Relaxed structures: P4/mmm NbRu(101) on P4/nmm Ta2Se(001)

5 cells of NbRu(101) on 6 of Ta2Se(001), with [12-1] along [120]; the film is strained by −0.9% and −0.9% in the plane and +1.2% along its normal. The learned potential PET-MAD placed the film on the substrate, for up to three pairs of terminations. DFT then relaxed up to 6 Å on each side of the interface, with the rest of the substrate held and the rest of the film rigid, and the same atoms of each slab alone.

The interface (30 Nb, 30 Ru, 24 Se and 48 Ta atoms), relaxed in r2SCAN+rVV10:
132
Lattice="3.3664 6.7328 0 -6.7328 6.7328 0 0 0 44.8" pbc="T T F"
Se -0.003 1.685 6.946
Se -3.369 5.052 6.946
Se -0.003 5.052 6.946
Se -3.369 8.418 6.946
Se -0.003 8.418 6.946
Se -3.369 11.784 6.946
Ta -1.686 3.363 8.155
Ta 1.68 3.363 8.155
Ta -5.053 6.729 8.155
Ta -1.686 6.729 8.155
Ta 1.68 6.729 8.155
Ta -1.686 10.096 8.155
Ta 0.001 1.684 9.757
Ta -3.365 5.05 9.757
Ta 0.001 5.05 9.757
Ta -3.365 8.416 9.757
Ta 0.001 8.416 9.757
Ta -3.365 11.783 9.757
Ta -1.683 3.366 11.276
Ta 1.683 3.366 11.276
Ta -5.05 6.733 11.276
Ta -1.683 6.733 11.276
Ta 1.683 6.733 11.276
Ta -1.683 10.099 11.276
Ta 0 1.683 12.903
Ta -3.366 5.05 12.903
Ta 0 5.05 12.903
Ta -3.366 8.416 12.903
Ta 0 8.416 12.903
Ta -3.366 11.782 12.903
Se -1.683 3.366 14.116
Se 1.683 3.366 14.116
Se -5.05 6.733 14.116
Se -1.683 6.733 14.116
Se 1.683 6.733 14.116
Se -1.683 10.099 14.116
Se 0 1.683 16.893
Se -3.366 5.05 16.893
Se 0 5.05 16.893
Se -3.366 8.416 16.893
Se 0 8.416 16.893
Se -3.366 11.782 16.893
Ta -1.683 3.366 18.106
Ta 1.683 3.366 18.106
Ta -5.05 6.733 18.106
Ta -1.683 6.733 18.106
Ta 1.683 6.733 18.106
Ta -1.683 10.099 18.106
Ta 0 1.683 19.733
Ta -3.366 5.05 19.733
Ta 0 5.05 19.733
Ta -3.366 8.416 19.733
Ta 0 8.416 19.733
Ta -3.366 11.782 19.733
Ta 1.681 6.734 21.243
Ta -5.04 10.105 21.25
Ta -1.685 10.101 21.222
Ta -1.699 3.364 21.252
Ta -5.047 6.742 21.259
Ta -1.691 6.723 21.256
Ta -3.341 5.069 22.932
Ta -3.403 8.398 22.911
Ta -0.053 8.386 22.893
Ta -3.329 11.819 22.914
Ta 0.049 1.719 22.954
Ta -0.079 5.016 22.951
Se 1.664 6.734 23.962
Se -1.698 10.097 23.961
Se -1.729 3.257 24.117
Se 1.707 3.481 24.095
Se -1.734 6.705 24.233
Se -5.008 6.773 24.225
Nb -0.416 0.638 26.164
Nb 0.382 6.15 26.195
Nb -4.444 8.733 26.195
Nb -2.263 4.74 26.262
Nb -1.656 10.101 26.549
Ru -0.014 3.342 26.626
Ru -4.593 5.964 26.607
Ru -2.05 7.561 26.647
Ru -3.998 11.351 26.601
Ru 0.649 8.874 26.718
Ru -0.996 5.394 28.531
Ru 1.692 6.672 28.507
Ru -5.689 8.025 28.482
Nb 1.244 4.034 28.683
Nb -3.304 6.847 28.696
Ru -3.067 9.496 28.724
Nb -2.751 12.223 28.652
Ru -3.709 4.165 28.752
Nb -1.344 2.642 28.859
Nb -0.594 8.097 28.869
Nb -2.307 5.155 30.941
Ru -4.753 6.203 30.872
Ru -4.116 11.543 30.859
Nb -0.503 0.869 30.965
Nb 0.397 6.447 30.955
Nb -4.746 8.887 30.957
Nb -1.845 10.398 30.985
Ru -0.156 3.742 31.099
Ru -2.197 7.824 31.112
Ru 0.475 9.254 31.163
Ru 0.78 1.893 33.284
Nb -1.577 3.239 33.284
Ru -3.933 4.586 33.284
Nb 1.116 4.586 33.284
Ru -1.24 5.933 33.284
Nb -3.597 7.279 33.284
Ru 1.453 7.279 33.284
Nb -0.904 8.626 33.284
Ru -3.26 9.972 33.284
Nb -2.923 12.665 33.284
Nb -0.597 1.292 35.546
Nb -2.617 5.332 35.546
Nb 0.076 6.678 35.546
Nb -4.637 9.371 35.546
Nb -1.944 10.718 35.546
Ru -0.267 3.992 35.65
Ru 2.426 5.339 35.65
Ru -4.979 6.685 35.65
Ru -2.286 8.032 35.65
Ru 0.407 9.379 35.65
Ru 0.745 1.973 37.642
Ru -3.968 4.666 37.642
Ru -1.275 6.013 37.642
Ru 1.419 7.359 37.642
Ru -3.294 10.052 37.642
Nb -1.608 3.315 37.889
Nb 1.085 4.662 37.889
Nb -3.628 7.355 37.889
Nb -0.935 8.701 37.889
Nb -2.954 12.741 37.889

The strained slab of P4/mmm NbRu(101) alone (30 Nb and 30 Ru atoms), relaxed in r2SCAN+rVV10:
60
Lattice="3.3664 6.7328 0 -6.7328 6.7328 0 0 0 25.6" pbc="T T F"
Nb -0.388 0.681 6.987
Nb 0.306 6.05 7.03
Nb -4.401 8.738 7.002
Nb -2.36 4.678 7.085
Nb -1.69 10.069 7.112
Ru -0.033 3.317 7.298
Ru -4.709 6.047 7.275
Ru -2.022 7.438 7.322
Ru -4.07 11.404 7.271
Ru 0.649 8.764 7.383
Ru 1.686 6.619 9.234
Ru -5.71 8.009 9.216
Ru -1.008 5.325 9.266
Nb -2.733 12.157 9.313
Nb 1.253 3.973 9.386
Ru -3.724 4.099 9.399
Nb -3.312 6.801 9.359
Ru -3.06 9.47 9.369
Nb -1.384 2.588 9.547
Nb -0.632 8.057 9.544
Ru -4.766 6.16 11.542
Ru -4.121 11.512 11.553
Nb -0.495 0.837 11.677
Nb -2.338 5.118 11.652
Nb 0.366 6.407 11.66
Nb -4.708 8.852 11.68
Nb -1.849 10.361 11.686
Ru -0.163 3.692 11.783
Ru -2.201 7.784 11.787
Ru 0.469 9.215 11.846
Ru 0.774 1.868 13.975
Nb -1.582 3.214 13.975
Ru -3.938 4.561 13.975
Nb 1.111 4.561 13.975
Ru -1.245 5.908 13.975
Nb -3.602 7.254 13.975
Ru 1.448 7.254 13.975
Nb -0.909 8.601 13.975
Ru -3.265 9.947 13.975
Nb -2.929 12.64 13.975
Nb -0.603 1.267 16.237
Nb -2.622 5.307 16.237
Nb 0.071 6.653 16.237
Nb -4.642 9.346 16.237
Nb -1.949 10.693 16.237
Ru -0.272 3.967 16.341
Ru 2.421 5.314 16.341
Ru -4.985 6.66 16.341
Ru -2.291 8.007 16.341
Ru 0.402 9.354 16.341
Ru 0.74 1.948 18.333
Ru -3.973 4.641 18.333
Ru -1.28 5.988 18.333
Ru 1.413 7.334 18.333
Ru -3.299 10.027 18.333
Nb -1.613 3.29 18.58
Nb 1.08 4.637 18.58
Nb -3.633 7.33 18.58
Nb -0.94 8.676 18.58
Nb -2.959 12.716 18.58
